Relaxed surfaces of Ti4C3O (R-3m)

Miller indices refer to the conventional cell with roughly a = 3.1 Å, c = 30.1 Å. A slab's termination, or an adsorbate's site, needn't be the most stable one. Unless it was free, the lattice is the bulk crystal's, which may come from another functional.

A (01-18) slab (12 C, 4 O and 16 Ti atoms), relaxed in r2SCAN:
32
Lattice="3.063 0 0 0 12.2138 0 0 0 21.3478" pbc="T T F"
C 1.531 1.543 7.41
C 1.531 7.552 7.372
C 1.531 10.652 7.373
O 1.531 4.51 7.48
Ti 0 6.183 7.54
Ti 0 9.159 7.509
Ti 0 12.142 7.528
Ti 0 2.884 7.585
Ti 1.531 1.382 9.588
O 0 3.023 9.574
C 0 6.07 9.563
Ti 1.531 7.642 9.626
C 0 9.128 9.571
Ti 1.531 10.633 9.599
C 0 12.186 9.597
Ti 1.531 4.667 9.669
Ti 0 6.113 11.749
Ti 0 9.104 11.722
Ti 0 12.079 11.679
O 1.531 1.51 11.774
Ti 0 3.15 11.76
C 1.531 4.56 11.751
C 1.531 7.618 11.777
C 1.531 10.676 11.785
Ti 1.531 1.648 13.763
Ti 1.531 4.604 13.82
Ti 1.531 7.587 13.839
Ti 1.531 10.563 13.807
O 0 0.022 13.867
C 0 2.989 13.938
C 0 6.094 13.975
C 0 9.194 13.976

A (01-18) slab with H added as an adsorbate (24 C, 1 H, 8 O and 32 Ti atoms), relaxed in r2SCAN with the first 32 atoms held:
65
Lattice="6.126 0 0 0 12.2138 0 0 0 21.3478" pbc="T T F"
C 1.531 7.552 6.122
C 4.594 7.552 6.122
C 1.531 10.652 6.123
C 4.594 10.652 6.123
C 1.531 1.543 6.16
C 4.594 1.543 6.16
O 1.531 4.51 6.23
O 4.594 4.51 6.23
Ti 0 2.884 6.335
Ti 3.063 2.884 6.335
Ti 0 6.183 6.29
Ti 3.063 6.183 6.29
Ti 0 9.159 6.259
Ti 3.063 9.159 6.259
Ti 0 12.142 6.278
Ti 3.063 12.142 6.278
Ti 1.531 1.382 8.338
Ti 4.594 1.382 8.338
O 0 3.023 8.324
O 3.063 3.023 8.324
C 0 6.07 8.313
C 3.063 6.07 8.313
C 0 9.128 8.321
C 3.063 9.128 8.321
Ti 1.531 10.633 8.349
Ti 4.594 10.633 8.349
C 0 12.186 8.347
C 3.063 12.186 8.347
Ti 1.531 4.667 8.419
Ti 4.594 4.667 8.419
Ti 1.531 7.642 8.376
Ti 4.594 7.642 8.376
Ti 0 12.08 10.426
Ti 3.063 12.087 10.423
O 1.531 1.504 10.519
O 4.595 1.504 10.519
Ti 0 3.146 10.504
Ti 3.063 3.141 10.498
C 1.529 4.562 10.503
C 4.597 4.562 10.503
Ti 0 6.112 10.506
Ti 3.063 6.11 10.495
C 1.53 7.62 10.532
C 4.596 7.62 10.532
Ti 0 9.113 10.465
Ti 3.063 9.12 10.456
C 1.531 10.676 10.531
C 4.595 10.676 10.531
Ti 1.534 1.639 12.506
Ti 4.592 1.639 12.506
Ti 1.526 10.576 12.547
Ti 4.6 10.576 12.547
O 0 0.012 12.616
O 3.063 0.015 12.626
Ti 1.562 4.565 12.556
Ti 4.564 4.565 12.556
Ti 1.566 7.617 12.569
Ti 4.56 7.617 12.569
C 0 2.974 12.684
C 3.063 2.985 12.705
C 3.063 6.093 12.711
C 0 9.204 12.723
C 3.063 9.186 12.717
C 0 6.078 12.791
H 0 6.457 13.849

A (01-18) slab with H added as an adsorbate (24 C, 1 H, 8 O and 32 Ti atoms), relaxed in r2SCAN with the first 32 atoms held:
65
Lattice="6.126 0 0 0 12.2138 0 0 0 21.3478" pbc="T T F"
C 1.531 7.552 6.122
C 4.594 7.552 6.122
C 1.531 10.652 6.123
C 4.594 10.652 6.123
C 1.531 1.543 6.16
C 4.594 1.543 6.16
O 1.531 4.51 6.23
O 4.594 4.51 6.23
Ti 0 2.884 6.335
Ti 3.063 2.884 6.335
Ti 0 6.183 6.29
Ti 3.063 6.183 6.29
Ti 0 9.159 6.259
Ti 3.063 9.159 6.259
Ti 0 12.142 6.278
Ti 3.063 12.142 6.278
Ti 1.531 1.382 8.338
Ti 4.594 1.382 8.338
O 0 3.023 8.324
O 3.063 3.023 8.324
C 0 6.07 8.313
C 3.063 6.07 8.313
C 0 9.128 8.321
C 3.063 9.128 8.321
Ti 1.531 10.633 8.349
Ti 4.594 10.633 8.349
C 0 12.186 8.347
C 3.063 12.186 8.347
Ti 1.531 4.667 8.419
Ti 4.594 4.667 8.419
Ti 1.531 7.642 8.376
Ti 4.594 7.642 8.376
Ti 0.012 12.093 10.433
Ti 3.051 12.093 10.433
O 1.531 1.517 10.504
O 4.594 1.518 10.536
Ti 0.012 3.144 10.534
Ti 3.051 3.144 10.534
C 4.594 4.549 10.508
C 1.531 4.562 10.511
Ti 0.001 6.115 10.499
Ti 3.062 6.115 10.499
C 1.531 7.624 10.527
C 4.594 7.624 10.526
Ti 0.001 9.11 10.473
Ti 3.062 9.11 10.473
C 1.531 10.681 10.537
C 4.594 10.685 10.528
Ti 4.594 1.656 12.529
Ti 4.594 10.585 12.546
O 3.083 0.028 12.551
O 6.106 0.028 12.551
Ti 1.531 4.61 12.582
Ti 4.594 4.624 12.581
Ti 1.531 7.601 12.588
Ti 4.594 7.602 12.587
Ti 1.531 10.582 12.568
C 3.068 3.005 12.681
C 6.121 3.005 12.681
C 3.065 6.103 12.727
C 6.124 6.103 12.727
C 0.001 9.206 12.72
C 3.062 9.206 12.72
Ti 1.531 1.622 12.792
H 1.531 1.205 14.475

A (01-18) slab with N added as an adsorbate (24 C, 1 N, 8 O and 32 Ti atoms), relaxed in r2SCAN with the first 32 atoms held:
65
Lattice="6.126 0 0 0 12.2138 0 0 0 21.3478" pbc="T T F"
C 1.531 7.552 6.122
C 4.594 7.552 6.122
C 1.531 10.652 6.123
C 4.594 10.652 6.123
C 1.531 1.543 6.16
C 4.594 1.543 6.16
O 1.531 4.51 6.23
O 4.594 4.51 6.23
Ti 0 2.884 6.335
Ti 3.063 2.884 6.335
Ti 0 6.183 6.29
Ti 3.063 6.183 6.29
Ti 0 9.159 6.259
Ti 3.063 9.159 6.259
Ti 0 12.142 6.278
Ti 3.063 12.142 6.278
Ti 1.531 1.382 8.338
Ti 4.594 1.382 8.338
O 0 3.023 8.324
O 3.063 3.023 8.324
C 0 6.07 8.313
C 3.063 6.07 8.313
C 0 9.128 8.321
C 3.063 9.128 8.321
Ti 1.531 10.633 8.349
Ti 4.594 10.633 8.349
C 0 12.186 8.347
C 3.063 12.186 8.347
Ti 1.531 4.667 8.419
Ti 4.594 4.667 8.419
Ti 1.531 7.642 8.376
Ti 4.594 7.642 8.376
Ti 0 12.103 10.422
Ti 3.063 12.077 10.434
O 1.518 1.508 10.549
O 4.608 1.508 10.549
Ti 0 3.151 10.523
C 1.537 4.555 10.516
C 4.589 4.555 10.516
Ti 0 6.128 10.483
Ti 3.063 6.115 10.494
C 1.532 7.627 10.521
C 4.594 7.627 10.521
Ti 0 9.113 10.467
Ti 3.063 9.103 10.46
C 1.53 10.678 10.527
C 4.596 10.678 10.527
Ti 3.063 3.126 10.615
Ti 1.55 10.565 12.543
Ti 4.576 10.565 12.543
O 3.063 12.136 12.544
O 0 0.089 12.608
Ti 1.515 1.623 12.648
Ti 4.611 1.623 12.648
Ti 1.494 4.661 12.575
Ti 4.632 4.661 12.575
Ti 1.535 7.61 12.581
Ti 4.591 7.61 12.581
C 0 3.014 12.711
C 3.063 3.076 12.672
C 0 6.123 12.722
C 3.063 6.122 12.731
C 0 9.206 12.721
C 3.063 9.193 12.712
N 3.063 2.287 13.78

A (0001) slab (6 C, 2 O and 8 Ti atoms), relaxed in r2SCAN:
16
Lattice="3.063 0 0 0 5.3053 0 0 0 24.6569" pbc="T T F"
O 0 5.211 7.62
Ti 1.531 0.785 8.615
Ti 0 3.63 8.713
C 0 1.767 9.75
C 1.531 4.416 9.82
Ti 0 0.013 11.139
Ti 1.531 2.634 11.097
C 1.531 0.884 12.328
C 0 3.537 12.328
Ti 0 1.756 13.518
Ti 1.531 4.44 13.56
C 1.531 2.658 14.837
C 0 0.002 14.907
Ti 0 3.443 15.944
Ti 1.531 0.984 16.042
O 0 1.863 17.037

A (0001) slab with H added as an adsorbate (12 C, 1 H, 4 O and 16 Ti atoms), relaxed in r2SCAN with the first 18 atoms held:
33
Lattice="3.063 5.3053 0 -3.063 5.3053 0 0 0 24.6569" pbc="T T F"
O 0 5.211 6.37
O 0 10.516 6.37
Ti -1.531 6.09 7.365
Ti 1.531 6.09 7.365
Ti 0 3.63 7.463
Ti 0 8.936 7.463
C 0 1.767 8.5
C 0 7.072 8.5
C -1.531 4.416 8.57
C 1.531 4.416 8.57
Ti -1.531 7.939 9.847
Ti 1.531 7.939 9.847
Ti 0 0.013 9.889
Ti 0 5.318 9.889
C 0 3.537 11.078
C -1.531 6.189 11.078
C 1.531 6.189 11.078
C 0 8.842 11.078
Ti 0.004 1.758 12.274
Ti -1.531 4.44 12.306
Ti 1.531 4.428 12.321
Ti -0.004 7.063 12.274
C -1.531 2.657 13.588
C 1.531 2.656 13.586
C 0.001 5.304 13.638
C 3.062 5.304 13.638
Ti -0.018 3.452 14.713
Ti 0.018 8.757 14.713
Ti -1.531 6.257 14.779
Ti 1.531 6.3 14.798
H -1.531 4.401 15.681
O -0.017 1.833 15.779
O 0.017 7.138 15.779
